Relaxed structures from a DFT study of an N dangling bond (backed by three Ga) near the interface of Si3N4 on the polar faces of GaN

They can include metastable forms and reference structures, such as a clean host or a free molecule. Learned potentials proposed many of the starting structures, and made any amorphous part.

A periodic cell (Ga75H20N146Si50, charge +1), relaxed in HSE06:
291
Lattice="11.4786 0 0 -0.4415 11.4701 0 -0.2932 -0.2245 23.9293" pbc="T T T"
H 7.228 10.288 0.02
N 10.16 1.232 0.44
N 0.03 6.63 0.537
N 9.181 4.405 0.681
N 6.99 1.962 0.809
N 3.837 2.712 0.835
N 0.757 3.566 0.833
N 6.126 4.978 0.757
N 2.167 8.858 0.834
N 10.538 9.638 0.783
N 4.3 11.085 0.777
N 1.683 0.44 0.896
N 8.306 7.358 0.922
N 3.044 5.766 0.965
N 5.263 8.072 1.033
N 7.415 10.401 1.004
Ga 8.732 2.499 1.252
Ga 10.123 7.845 1.348
Ga 9.223 10.969 1.314
Ga 6.53 0.265 1.448
Ga 0.38 1.689 1.366
Ga 5.694 3.173 1.407
Ga 10.943 4.877 1.415
Ga 4.785 6.293 1.383
Ga 1.752 7.054 1.385
Ga 0.837 10.171 1.393
Ga 3.394 0.896 1.46
Ga 2.565 4.037 1.481
Ga 7.842 5.568 1.45
Ga 6.98 8.61 1.547
Ga 3.937 9.319 1.489
N 0.349 1.744 3.337
N 8.793 2.507 3.267
N 10.961 4.834 3.334
N 10.103 7.848 3.309
N 9.216 10.942 3.294
N 6.529 0.198 3.401
N 3.47 0.953 3.406
N 5.648 3.26 3.366
N 2.56 4.001 3.413
N 7.868 5.552 3.372
N 4.789 6.312 3.393
N 1.683 7.092 3.356
N 3.89 9.382 3.428
N 0.808 10.126 3.361
N 7.012 8.619 3.474
Ga 1.678 0.453 3.989
Ga 10.083 1.237 3.993
Ga 7.01 1.995 3.957
Ga 3.901 2.734 4.034
Ga 0.787 3.51 4.005
Ga 9.203 4.269 3.98
Ga 6.103 5.023 4.012
Ga 3.004 5.804 3.994
Ga -0.067 6.602 4.02
Ga 8.348 7.337 4.017
Ga 5.226 8.102 4.032
Ga 2.117 8.87 4.03
Ga 10.521 9.649 3.976
Ga 7.454 10.432 4.008
Ga 4.341 11.164 4.063
N 7.003 1.99 5.928
N 9.21 4.276 5.93
N 10.524 9.648 5.934
N 1.683 0.458 5.959
N 10.089 1.225 5.954
N 3.896 2.744 5.979
N 0.803 3.511 5.954
N 6.107 5.036 5.953
N 3.014 5.805 5.951
N -0.071 6.582 5.962
N 8.341 7.343 5.957
N 5.222 8.095 5.978
N 2.123 8.873 5.974
N 7.45 10.417 5.959
N 4.34 11.163 6.003
Ga 6.557 0.211 6.601
Ga 3.441 0.964 6.625
Ga 0.374 1.73 6.625
Ga 8.758 2.494 6.585
Ga 5.669 3.244 6.591
Ga 2.571 4.022 6.605
Ga 10.972 4.789 6.593
Ga 7.88 5.555 6.562
Ga 4.779 6.305 6.597
Ga 1.704 7.087 6.599
Ga 10.098 7.879 6.603
Ga 6.999 8.625 6.57
Ga 3.892 9.371 6.608
Ga 0.803 10.152 6.622
Ga 9.212 10.912 6.611
N 8.756 2.497 8.537
N 5.663 3.238 8.541
N 10.988 4.79 8.543
N 7.875 5.564 8.499
N 4.785 6.288 8.544
N 1.713 7.086 8.539
N 6.993 8.626 8.517
N 3.89 9.355 8.549
N 6.546 0.195 8.561
N 3.443 0.966 8.579
N 0.386 1.728 8.596
N 2.574 4.019 8.56
N 10.106 7.903 8.551
N 0.813 10.148 8.591
N 9.212 10.909 8.57
Ga 9.201 4.299 9.128
Ga -0.059 6.6 9.14
Ga 8.33 7.354 9.119
Ga 5.232 8.082 9.14
Ga 10.083 1.228 9.194
Ga 6.991 1.979 9.186
Ga 3.895 2.749 9.215
Ga 0.829 3.514 9.241
Ga 6.125 5.018 9.156
Ga 3.011 5.8 9.2
Ga 2.132 8.859 9.219
Ga 7.441 10.396 9.186
Ga 4.318 11.139 9.175
Ga 1.703 0.442 9.282
Ga 10.543 9.678 9.283
N 8.342 7.374 11.036
N 10.063 1.242 11.134
N 9.197 4.337 11.052
N 6.141 4.981 11.109
N 3.006 5.8 11.15
N -0.062 6.632 11.06
N 5.245 8.042 11.078
N 4.28 11.088 11.112
N 6.992 1.959 11.155
N 3.896 2.755 11.173
N 0.829 3.528 11.238
N 2.144 8.829 11.178
N 7.429 10.39 11.157
N 1.717 0.425 11.264
N 10.552 9.739 11.317
Ga 6.478 0.153 11.712
Ga 8.773 2.562 11.697
Ga 10.958 4.865 11.651
Ga 7.872 5.62 11.714
Ga 4.799 6.247 11.705
Ga 10.088 7.894 11.731
Ga 6.998 8.583 11.704
Ga 3.93 9.277 11.744
Ga 0.351 1.71 11.847
Ga 5.668 3.214 11.768
Ga 1.672 7.051 11.814
Ga 3.491 0.957 11.859
Ga 2.605 4.049 11.914
Ga 9.128 10.999 11.859
Ga 0.926 10.101 12.001
H 3.758 1.113 13.444
H 0.217 1.525 13.393
N 6.113 0.003 13.549
N 8.943 2.947 13.551
N 10.794 5.192 13.587
N 8.082 5.767 13.632
N 5.015 6.087 13.606
N 9.993 7.806 13.63
N 6.981 8.269 13.596
N 1.401 7.117 13.742
N 4.056 8.666 13.743
N 2.96 4.268 13.81
N 9.03 -0.006 13.937
N 5.58 3.122 13.877
H -0.019 4.528 14.006
N 1.562 9.801 13.96
H 6.553 3.371 14.088
Si 9.154 4.566 14.079
H 4.263 9.6 14.124
Si 8.398 7.407 14.151
Si 5.494 7.6 14.195
Si -0.223 6.826 14.264
Si 4.571 4.634 14.367
H 0.46 2.655 14.469
Si 2.383 8.329 14.48
H 9.327 10.969 14.485
Si 5.618 1.328 14.577
Si 6.967 11.173 14.619
Si 8.844 1.71 14.712
N 0.557 3.401 15.162
N 7.265 1.366 15.287
Si 2.171 3.918 15.285
Si 0.898 10.588 15.253
N 1.528 0.796 15.505
N 9.209 4.322 15.747
N 10.676 10.643 15.678
N 4.663 0.471 15.9
N 10.108 1.835 15.908
N 3.357 2.749 15.857
N 5.694 7.64 15.906
N 8.469 7.847 15.859
N 6.59 10.168 15.925
N -0.389 6.78 16.015
N 4.711 4.825 16.097
Si 10.615 3.458 16.176
N 2.809 8.034 16.173
Si -0.094 0.8 16.279
Si 3.025 1.173 16.272
H 9.043 5.109 16.358
N 1.954 5.256 16.413
Si 7.039 8.582 16.437
Si 9.807 7.577 16.898
Si 4.381 7.925 16.902
N 1.289 10.021 16.893
Si 5.279 10.867 16.913
Si 4.542 3.337 16.987
H 6.418 2.042 17.065
Si 3.452 5.392 17.211
Si 0.491 5.749 17.157
Si -0.362 10.193 17.297
N 4.244 9.579 17.514
N 11.072 4.21 17.618
Si 2.511 9.16 17.596
N 5.687 2.34 17.717
H 6.817 6.044 17.848
N 2.594 1.352 17.919
N 10.306 8.908 17.937
N -0.137 0.31 18.002
N 9.408 6.427 18.095
N 4.069 6.696 18.105
N 6.847 0.115 18.173
N 3.506 3.996 18.206
N 7.085 8.764 18.151
H 2.026 0.618 18.316
N 0.609 6.743 18.59
H 8.748 2.142 18.679
Si 7.938 5.989 18.802
Si 2.685 2.716 18.942
Si 7.372 10.357 18.876
N 9.659 2.206 19.122
Si 10.07 3.886 19.055
Si 5.903 1.269 19.154
N 8.368 4.426 19.349
N 2.116 8.841 19.33
Si 10.371 0.68 19.417
Si 10.575 6.512 19.379
N 8.982 10.67 19.494
Si 10.112 9.295 19.635
Si 6.511 8.122 19.716
Si 4.285 6.279 19.827
Si 1.611 7.263 19.935
N 4.99 -0.08 19.957
N 1.321 3.027 19.977
N 3.837 2.274 20.11
N 10.95 4.975 20.081
N 5.431 4.9 20.18
N 2.572 5.858 20.272
N 7.506 6.858 20.251
N 9.902 7.771 20.32
N 4.903 7.923 20.265
N 6.65 9.748 20.317
N 6.405 2.479 20.358
Si 7.119 4.043 20.44
N 2.146 0.315 20.499
Si 1.147 4.656 20.614
N -0.019 9.884 20.584
Si 1.725 10.059 20.569
Si 3.781 0.716 20.802
Si 4.902 3.357 20.756
Si 4.792 9.726 20.803
N 10.996 0.931 21.136
Si 1.136 1.592 21.052
H -0.379 10.694 21.103
N 0.699 7.357 21.546
Si 8.698 7.373 21.471
H 0.159 8.221 21.499
N 3.147 9.886 21.661
Si 7.274 10.093 21.913
N 8.375 0.281 22.148
N 7.364 4.301 22.174
N 0.791 4.826 22.329
N 8.219 8.748 22.319
N 4.513 3.626 22.411
N 9.552 6.019 22.358
N 5.541 10.16 22.392
H 7.573 0.817 22.495
N 4.076 0.927 22.477
Si 9.811 1.254 22.501
N 1.673 2.286 22.545
N 10.127 3.031 22.521
H 5.471 6.123 22.575
Si -0.164 6.231 22.64
Si 8.97 4.393 22.838
Si 5.783 4.724 22.933
Si 3.431 2.394 23.043
Si 0.377 3.345 23.039
Si 4.057 10.814 22.958
H 1.935 8.628 23.744
H 10.17 9.395 23.694
H 7.95 7.295 23.844

A periodic cell (Ga150H41N292Si100, net moment 1 μB), relaxed in HSE06:
583
Lattice="11.0371 11.4701 0 -11.9201 11.4701 0 -0.2932 -0.2245 23.9293" pbc="T T T"
H -4.234 10.296 0.023
H 7.233 10.304 0.02
N -1.759 12.702 0.445
N 9.72 12.703 0.443
N 0.029 6.629 0.538
N -0.409 18.099 0.538
N -2.295 4.405 0.683
N -2.737 15.876 0.683
N 0.759 3.564 0.832
N 2.161 8.857 0.834
N -0.943 9.636 0.79
N -7.174 11.087 0.775
N 4.304 11.089 0.775
N -4.924 13.431 0.816
N 6.552 13.435 0.819
N -8.081 14.182 0.837
N 3.398 14.185 0.836
N 0.321 15.037 0.833
N -5.787 16.444 0.761
N 5.691 16.451 0.761
N 1.725 20.328 0.838
N -1.381 21.106 0.79
N 3.046 5.767 0.88
N -3.173 7.357 0.929
N -6.213 8.078 0.901
N -10.234 11.902 0.86
N 1.244 11.903 0.862
N 2.616 17.247 0.884
N -3.608 18.826 0.923
N -4.061 10.4 1.01
N 7.419 10.407 1.005
N 5.26 8.064 1.095
Ga -2.249 10.973 1.319
Ga 9.233 10.975 1.316
Ga -3.18 13.97 1.252
Ga 8.298 13.97 1.252
Ga -1.78 19.309 1.35
Ga 0.402 1.68 1.36
Ga -0.528 4.875 1.413
Ga 4.745 6.227 1.409
Ga 1.78 7.029 1.366
Ga -1.344 7.84 1.351
Ga 0.836 10.183 1.394
Ga -5.39 11.738 1.45
Ga -0.039 13.153 1.36
Ga -6.227 14.637 1.408
Ga 5.25 14.644 1.409
Ga -0.968 16.345 1.413
Ga 4.313 17.731 1.417
Ga 1.34 18.5 1.367
Ga 0.4 21.652 1.395
Ga 2.576 4.074 1.467
Ga -3.633 5.561 1.456
Ga -7.561 9.338 1.494
Ga 3.897 9.355 1.499
Ga 6.087 11.74 1.452
Ga -8.543 12.37 1.453
Ga 2.934 12.375 1.453
Ga 2.141 15.553 1.465
Ga -4.075 17.033 1.456
Ga -4.479 8.613 1.564
Ga 7.029 8.623 1.562
N 0.354 1.742 3.338
N -0.512 4.833 3.336
N -1.374 7.846 3.314
N -2.261 10.939 3.3
N 9.22 10.939 3.297
N -0.088 13.213 3.338
N -3.123 13.976 3.271
N 8.356 13.976 3.271
N -0.953 16.303 3.336
N -1.812 19.316 3.313
N 2.567 3.998 3.409
N -3.604 5.549 3.378
N 4.812 6.31 3.392
N 1.689 7.09 3.353
N -7.569 9.364 3.414
N 3.901 9.372 3.425
N 0.811 10.123 3.366
N -5.388 11.664 3.403
N 6.091 11.666 3.405
N -8.444 12.417 3.405
N 3.033 12.42 3.405
N -6.267 14.73 3.369
N 5.211 14.732 3.37
N 2.127 15.471 3.408
N -4.045 17.02 3.378
N 4.375 17.787 3.388
N 1.25 18.56 3.353
N 0.372 21.593 3.367
N -4.476 8.612 3.467
N 7.013 8.616 3.473
Ga 0.8 3.509 3.999
Ga -2.268 4.268 3.982
Ga 3.018 5.804 3.981
Ga -0.054 6.601 4.017
Ga -3.128 7.333 4.018
Ga 5.229 8.085 4.049
Ga 2.115 8.861 4.027
Ga -0.951 9.647 3.978
Ga -4.023 10.427 4.01
Ga 7.458 10.432 4.013
Ga -10.238 11.922 3.985
Ga 1.24 11.922 3.985
Ga -1.829 12.708 3.993
Ga 9.65 12.708 3.993
Ga -4.908 13.465 3.956
Ga 6.571 13.468 3.956
Ga -8.019 14.203 4.029
Ga 3.459 14.206 4.029
Ga 0.36 14.98 3.998
Ga -2.708 15.738 3.981
Ga -5.815 16.496 4.022
Ga 5.661 16.5 4.021
Ga 2.583 17.276 3.98
Ga -0.493 18.071 4.017
Ga -3.564 18.802 4.021
Ga 1.68 20.331 4.023
Ga -1.391 21.117 3.977
Ga -6.25 8.083 4.06
Ga -7.135 11.157 4.058
Ga 4.343 11.163 4.062
N -2.264 4.274 5.933
N 3.02 5.804 5.947
N -0.952 9.646 5.938
N -4.913 13.456 5.93
N 6.566 13.457 5.93
N -2.705 15.744 5.933
N 2.58 17.274 5.947
N -1.393 21.116 5.937
N -1.386 1.222 5.957
N 0.808 3.51 5.954
N -0.067 6.581 5.963
N -3.136 7.343 5.96
N -6.252 8.094 5.993
N 5.227 8.095 5.987
N -9.348 8.874 5.971
N 2.128 8.873 5.974
N -4.025 10.413 5.961
N 7.454 10.415 5.963
N -7.136 11.158 6.001
N 4.343 11.16 6.004
N -10.233 11.927 5.96
N 1.246 11.927 5.96
N -1.828 12.692 5.957
N -8.018 14.212 5.979
N 3.46 14.212 5.979
N 0.367 14.98 5.954
N -5.804 16.501 5.963
N 5.674 16.502 5.963
N -0.508 18.052 5.964
N -3.576 18.812 5.961
Ga 0.379 1.73 6.622
Ga -2.716 2.492 6.585
Ga 2.576 4.022 6.599
Ga -0.5 4.788 6.592
Ga -3.595 5.552 6.566
Ga 4.783 6.3 6.597
Ga 1.711 7.083 6.595
Ga -1.376 7.876 6.603
Ga -4.475 8.623 6.579
Ga 7.003 8.623 6.576
Ga -7.584 9.37 6.613
Ga 3.895 9.369 6.611
Ga -10.67 10.15 6.619
Ga 0.807 10.151 6.62
Ga -2.264 10.91 6.612
Ga 9.216 10.911 6.612
Ga -5.361 11.678 6.599
Ga 6.118 11.679 6.601
Ga -8.474 12.434 6.621
Ga 3.003 12.435 6.623
Ga -0.062 13.201 6.622
Ga -3.158 13.962 6.585
Ga -6.247 14.712 6.592
Ga 5.232 14.713 6.592
Ga 2.135 15.494 6.599
Ga -0.941 16.258 6.591
Ga -4.036 17.021 6.566
Ga 4.342 17.768 6.6
Ga 1.271 18.554 6.594
Ga -1.817 19.347 6.603
N -2.72 2.496 8.538
N -0.487 4.79 8.544
N -3.599 5.564 8.503
N -6.691 6.287 8.547
N 4.788 6.287 8.545
N 1.716 7.086 8.537
N -4.483 8.626 8.523
N 6.996 8.626 8.521
N -3.162 13.966 8.538
N -6.253 14.706 8.543
N 5.225 14.706 8.543
N -0.929 16.26 8.543
N -4.041 17.034 8.503
N 1.275 18.557 8.536
N 0.388 1.727 8.595
N 2.577 4.018 8.557
N -1.371 7.903 8.552
N -7.587 9.355 8.553
N 3.892 9.355 8.551
N -10.663 10.146 8.59
N 0.815 10.147 8.591
N -2.265 10.908 8.572
N 9.214 10.908 8.573
N -5.372 11.664 8.561
N 6.106 11.664 8.562
N -8.474 12.435 8.577
N 3.004 12.435 8.578
N -0.053 13.197 8.595
N 2.136 15.488 8.557
N -1.812 19.373 8.552
Ga -2.274 4.299 9.129
Ga -0.055 6.599 9.14
Ga -3.145 7.353 9.123
Ga -6.245 8.08 9.142
Ga 5.234 8.08 9.141
Ga -2.715 15.769 9.129
Ga -0.496 18.07 9.14
Ga -3.587 18.823 9.122
Ga -1.393 1.227 9.194
Ga 0.834 3.513 9.239
Ga -5.351 5.016 9.158
Ga 3.014 5.799 9.199
Ga -9.346 8.857 9.221
Ga 2.133 8.858 9.22
Ga -4.036 10.396 9.19
Ga 7.442 10.396 9.189
Ga -7.159 11.139 9.177
Ga 4.319 11.139 9.177
Ga -1.834 12.697 9.193
Ga -4.928 13.448 9.188
Ga 6.551 13.448 9.189
Ga -8.023 14.219 9.215
Ga 3.455 14.22 9.215
Ga 0.392 14.984 9.239
Ga -5.793 16.486 9.157
Ga 2.572 17.269 9.2
Ga -0.933 9.677 9.284
Ga -10.214 11.911 9.28
Ga 1.264 11.911 9.28
Ga -1.374 21.148 9.284
N -3.135 7.374 11.037
N -3.576 18.844 11.037
N -1.415 1.241 11.134
N -2.279 4.337 11.054
N -5.336 4.98 11.109
N 3.006 5.801 11.146
N -0.06 6.632 11.06
N -6.232 8.042 11.079
N 5.246 8.042 11.078
N -7.198 11.088 11.114
N 4.281 11.088 11.113
N -1.857 12.711 11.134
N -2.721 15.807 11.053
N -5.778 16.451 11.109
N 2.564 17.271 11.146
N -0.501 18.102 11.059
N 0.83 3.527 11.236
N -9.333 8.83 11.179
N 2.145 8.83 11.178
N -4.05 10.391 11.161
N 7.429 10.391 11.16
N -4.927 13.43 11.156
N 6.552 13.43 11.156
N -8.024 14.224 11.17
N 3.455 14.225 11.171
N 0.388 14.997 11.235
N -0.926 9.739 11.318
N -10.203 11.894 11.259
N 1.276 11.894 11.26
N -1.367 21.209 11.318
Ga -2.704 2.562 11.698
Ga -0.517 4.865 11.653
Ga -3.606 5.619 11.716
Ga -6.68 6.246 11.708
Ga 4.799 6.247 11.707
Ga -1.388 7.893 11.734
Ga -4.48 8.582 11.706
Ga 6.998 8.582 11.706
Ga -7.548 9.277 11.748
Ga 3.931 9.276 11.748
Ga -5.444 11.625 11.718
Ga 6.035 11.625 11.718
Ga -3.146 14.032 11.698
Ga -0.959 16.335 11.653
Ga -4.048 17.089 11.716
Ga -1.83 19.363 11.733
Ga 0.354 1.71 11.844
Ga 1.674 7.05 11.817
Ga -0.088 13.18 11.844
Ga -6.254 14.684 11.774
Ga 5.225 14.684 11.775
Ga 1.233 18.52 11.817
Ga 2.606 4.051 11.922
Ga -2.351 10.999 11.863
Ga 9.128 10.999 11.863
Ga -8.43 12.429 11.859
Ga 3.048 12.429 11.859
Ga 2.164 15.521 11.922
Ga -10.55 10.102 12.006
Ga 0.929 10.102 12.006
H 0.214 1.518 13.388
H -8.179 12.579 13.443
H 3.299 12.579 13.443
H -0.228 12.989 13.388
N -2.972 14.417 13.55
N -2.531 2.947 13.55
N -0.681 5.193 13.587
N -3.393 5.767 13.632
N -6.462 6.088 13.604
N 5.017 6.088 13.604
N -1.486 7.809 13.63
N -4.497 8.269 13.595
N 6.981 8.268 13.595
N -5.811 11.48 13.553
N 5.667 11.48 13.552
N -1.122 16.663 13.587
N -3.834 17.237 13.631
N -1.927 19.279 13.63
N 1.396 7.127 13.74
N -7.422 8.669 13.742
N 4.056 8.669 13.742
N 0.955 18.597 13.74
N 2.95 4.272 13.801
N 2.508 15.742 13.801
N -2.894 11.466 13.939
N 8.585 11.466 13.939
N -6.344 14.594 13.873
N 5.135 14.594 13.873
H -0.015 4.53 14.009
N -9.913 9.81 13.96
N 1.565 9.81 13.96
H -0.456 16.001 14.009
Si -2.322 4.567 14.079
H -7.215 9.602 14.126
H 4.264 9.602 14.126
H -5.374 14.848 14.091
H 6.104 14.848 14.091
Si -2.763 16.037 14.078
Si -3.08 7.407 14.151
Si -5.985 7.597 14.195
Si 5.494 7.597 14.194
Si -3.522 18.877 14.151
Si -0.222 6.83 14.265
Si -0.663 18.3 14.264
Si -7.368 16.108 14.361
Si 4.111 16.108 14.361
H 0.457 2.652 14.464
Si 2.381 8.333 14.482
H -2.155 10.972 14.488
H 9.323 10.972 14.487
H 0.015 14.122 14.464
Si 1.939 19.803 14.481
Si -4.517 11.178 14.624
Si 6.962 11.178 14.623
Si -6.31 12.804 14.587
Si 5.169 12.804 14.587
Si -3.077 13.183 14.714
Si 8.401 13.183 14.714
N 0.558 3.395 15.158
N 0.116 14.865 15.158
Si 2.179 3.907 15.273
Si -10.578 10.593 15.255
Si 0.9 10.593 15.255
N -4.656 12.842 15.288
N 6.822 12.842 15.288
Si 1.737 15.377 15.273
N -10.393 12.27 15.51
N 1.085 12.269 15.51
N -2.269 4.319 15.744
N -0.802 10.644 15.678
N -2.711 15.79 15.744
N -1.243 22.114 15.678
N -8.551 14.208 15.848
N 2.927 14.208 15.848
N -1.371 1.833 15.908
N -5.786 7.643 15.905
N 5.693 7.643 15.905
N -3.012 7.85 15.857
N -4.889 10.17 15.927
N 6.59 10.17 15.926
N -7.258 11.934 15.905
N 4.221 11.934 15.904
N -1.813 13.303 15.908
N -3.453 19.32 15.857
N -0.392 6.78 16.014
N -0.833 18.25 16.013
N -7.219 16.297 16.091
N 4.26 16.296 16.092
Si -0.86 3.456 16.172
N -8.673 8.037 16.171
N 2.805 8.037 16.171
Si -1.302 14.926 16.172
Si -0.093 0.801 16.282
Si -0.535 12.271 16.283
Si -8.894 12.646 16.281
Si 2.584 12.645 16.28
H -2.431 5.105 16.358
N 1.949 5.25 16.405
Si -4.442 8.583 16.437
Si 7.037 8.583 16.437
H -2.872 16.575 16.357
N 1.508 16.72 16.404
Si -1.674 7.577 16.898
Si -7.102 7.924 16.9
Si 4.377 7.924 16.9
N -10.189 10.022 16.895
N 1.29 10.022 16.895
Si -6.205 10.863 16.918
Si 5.274 10.862 16.918
Si -2.115 19.047 16.897
Si -7.387 14.807 16.985
Si 4.091 14.805 16.985
H -5.508 13.515 17.066
H 5.971 13.515 17.067
Si 3.444 5.39 17.206
Si 0.492 5.747 17.155
Si 3.002 16.859 17.206
Si 0.051 17.216 17.154
Si -0.362 10.193 17.298
Si -0.803 21.664 17.298
N -7.232 9.574 17.521
N 4.246 9.574 17.52
N -0.409 4.21 17.613
Si -8.966 9.159 17.597
Si 2.513 9.159 17.597
N -0.851 15.68 17.613
N -6.233 13.819 17.719
N 5.245 13.818 17.72
H -4.667 6.047 17.844
H -5.108 17.518 17.846
N -1.176 8.909 17.936
N -9.328 12.823 17.926
N 2.151 12.823 17.926
N -1.617 20.379 17.935
N -0.14 0.31 18.003
N -0.582 11.78 18.003
N -2.077 6.427 18.091
N 4.063 6.695 18.102
N -2.518 17.897 18.09
N 3.621 18.165 18.101
N 3.5 3.999 18.205
N -4.395 8.765 18.151
N 7.085 8.765 18.151
N -5.076 11.587 18.174
N 6.404 11.586 18.174
N 3.058 15.469 18.205
H -9.875 12.083 18.336
H 1.607 12.081 18.338
N 0.603 6.744 18.586
N 0.163 18.214 18.585
H -3.18 13.611 18.684
H 8.299 13.611 18.685
Si -3.547 5.988 18.799
Si -3.988 17.46 18.799
Si -4.11 10.358 18.876
Si 7.369 10.357 18.877
Si -9.242 14.195 18.94
Si 2.237 14.193 18.941
N -1.824 2.206 19.12
Si -1.414 3.887 19.051
N -2.266 13.676 19.12
Si -1.856 15.357 19.051
Si -6.019 12.745 19.153
Si 5.46 12.742 19.153
N -3.12 4.424 19.341
N -9.366 8.842 19.332
N 2.112 8.842 19.331
N -3.561 15.895 19.341
Si -1.11 0.681 19.419
Si -0.909 6.51 19.375
Si -1.552 12.151 19.419
Si -1.35 17.98 19.374
N -2.499 10.67 19.496
N 8.98 10.67 19.494
Si -1.369 9.294 19.636
Si -1.81 20.764 19.635
Si -4.975 8.121 19.716
Si 6.505 8.121 19.716
Si 4.278 6.276 19.824
Si 3.836 17.743 19.822
Si 1.604 7.262 19.935
Si 1.163 18.732 19.935
N 1.308 3.028 19.969
N -6.938 11.398 19.953
N 4.541 11.396 19.953
N 0.866 14.497 19.969
N -0.544 4.975 20.076
N -8.096 13.756 20.117
N 3.382 13.753 20.119
N -0.985 16.445 20.075
N -3.979 6.856 20.248
N -6.492 16.372 20.181
N 4.987 16.369 20.178
N -4.419 18.328 20.249
N 2.565 5.858 20.269
N -1.582 7.771 20.317
N -6.581 7.921 20.268
N 4.898 7.923 20.264
N -4.836 9.749 20.315
N 6.645 9.749 20.316
N 2.124 17.328 20.269
N -2.021 19.24 20.315
Si -4.366 4.042 20.437
N -5.519 13.948 20.363
N 5.96 13.946 20.363
Si -4.808 15.515 20.438
N -9.777 11.787 20.503
N 1.701 11.786 20.503
Si 1.13 4.656 20.612
N -0.023 9.886 20.583
Si -9.757 10.06 20.572
Si 1.723 10.06 20.572
Si 0.688 16.125 20.611
N -0.465 21.357 20.583
Si -6.693 9.736 20.799
Si 4.788 9.733 20.803
Si -8.143 12.196 20.8
Si 3.336 12.192 20.801
Si -7.021 14.831 20.758
Si 4.458 14.828 20.757
N -0.484 0.933 21.137
Si 1.135 1.598 21.052
H -0.38 10.698 21.099
N -0.926 12.402 21.137
Si 0.694 13.068 21.052
H -0.822 22.169 21.099
Si -2.786 7.369 21.468
N 0.696 7.358 21.547
H 0.151 8.218 21.497
Si -3.225 18.841 21.468
N 0.256 18.829 21.547
H -0.29 19.687 21.496
N -8.335 9.885 21.666
N 3.145 9.887 21.664
Si -4.213 10.088 21.913
Si 7.268 10.088 21.913
N 7.934 11.746 22.149
N -4.114 4.298 22.174
N -3.546 11.744 22.152
N -4.556 15.772 22.174
N 0.774 4.826 22.321
N -3.278 8.737 22.321
N 8.211 8.743 22.32
N 0.334 16.296 22.32
N -1.933 6.022 22.36
N -5.945 10.144 22.398
N 5.538 10.152 22.398
N -7.402 15.1 22.414
N 4.078 15.097 22.414
N -2.373 17.493 22.36
Si -1.668 1.254 22.503
N 1.677 2.299 22.538
N -1.356 3.029 22.523
H -4.349 12.286 22.487
H 7.129 12.291 22.475
N -7.844 12.405 22.475
N 3.634 12.402 22.476
Si -2.11 12.724 22.504
N 1.236 13.768 22.538
N -1.798 14.499 22.525
H -5.99 6.112 22.562
H 5.484 6.127 22.584
Si -0.168 6.23 22.641
Si -0.607 17.7 22.641
Si -2.508 4.392 22.837
Si -2.95 15.864 22.837
Si -6.135 16.194 22.936
Si 5.345 16.186 22.939
Si 0.38 3.349 23.04
Si -7.423 10.824 22.954
Si 4.059 10.821 22.954
Si -8.491 13.872 23.044
Si 2.987 13.87 23.044
Si -0.061 14.819 23.04
H 1.928 8.635 23.743
H -1.307 9.395 23.7
H 1.487 20.105 23.747
H -1.745 20.865 23.7
H -3.517 7.292 23.849
H -6.465 7.907 23.812
H -3.954 18.761 23.844
